Relaxed structures: Fm-3m PbS(100) on F-43m GaAs(110)

4 cells of PbS(100) on 3 of GaAs(110), with [001] along [001]; the film is strained by +0.8% and −5.0% in the plane and +0.8% along its normal. The learned potential PET-MAD placed the film on the substrate, for up to three pairs of terminations. DFT then relaxed up to 6 Å on each side of the interface, with the rest of the substrate held and the rest of the film rigid, and the same atoms of each slab alone.

The strained slab of Fm-3m PbS(100) alone (32 Pb and 32 S atoms), relaxed in r2SCAN+rVV10:
64
Lattice="0 5.6497 0 -11.9848 0 0 0 0 34.56" pbc="T T F"
Pb -7.705 0.504 6.801
Pb -1.714 0.504 6.804
Pb -10.7 3.331 6.805
Pb -4.708 3.327 6.803
S -10.569 0.51 6.897
S -4.578 0.506 6.895
S -7.587 3.333 6.898
S -1.594 3.333 6.899
S -7.624 0.506 9.616
S -1.63 0.507 9.614
S -10.623 3.333 9.614
S -4.629 3.333 9.612
Pb -10.629 0.51 9.688
Pb -4.633 0.509 9.686
Pb -7.632 3.332 9.685
Pb -1.64 3.333 9.687
S -10.638 0.51 12.788
Pb -7.641 0.51 12.788
S -4.645 0.51 12.788
Pb -1.649 0.51 12.788
Pb -10.638 3.335 12.788
S -7.641 3.335 12.788
Pb -4.645 3.335 12.788
S -1.649 3.335 12.788
Pb -10.638 0.51 15.783
S -7.641 0.51 15.783
Pb -4.645 0.51 15.783
S -1.649 0.51 15.783
S -10.638 3.335 15.783
Pb -7.641 3.335 15.783
S -4.645 3.335 15.783
Pb -1.649 3.335 15.783
S -10.638 0.51 18.779
Pb -7.641 0.51 18.779
S -4.645 0.51 18.779
Pb -1.649 0.51 18.779
Pb -10.638 3.335 18.779
S -7.641 3.335 18.779
Pb -4.645 3.335 18.779
S -1.649 3.335 18.779
Pb -10.638 0.51 21.774
S -7.641 0.51 21.774
Pb -4.645 0.51 21.774
S -1.649 0.51 21.774
S -10.638 3.335 21.774
Pb -7.641 3.335 21.774
S -4.645 3.335 21.774
Pb -1.649 3.335 21.774
S -10.63 0.508 24.948
Pb -7.636 0.509 24.876
S -4.638 0.508 24.948
Pb -1.644 0.509 24.876
Pb -10.632 3.334 24.876
S -7.634 3.333 24.948
Pb -4.64 3.334 24.876
S -1.642 3.333 24.948
S -7.63 0.507 27.666
S -1.638 0.507 27.666
S -10.627 3.332 27.666
S -4.634 3.332 27.666
Pb -10.648 0.504 27.759
Pb -4.656 0.504 27.759
Pb -7.652 3.329 27.759
Pb -1.659 3.329 27.759
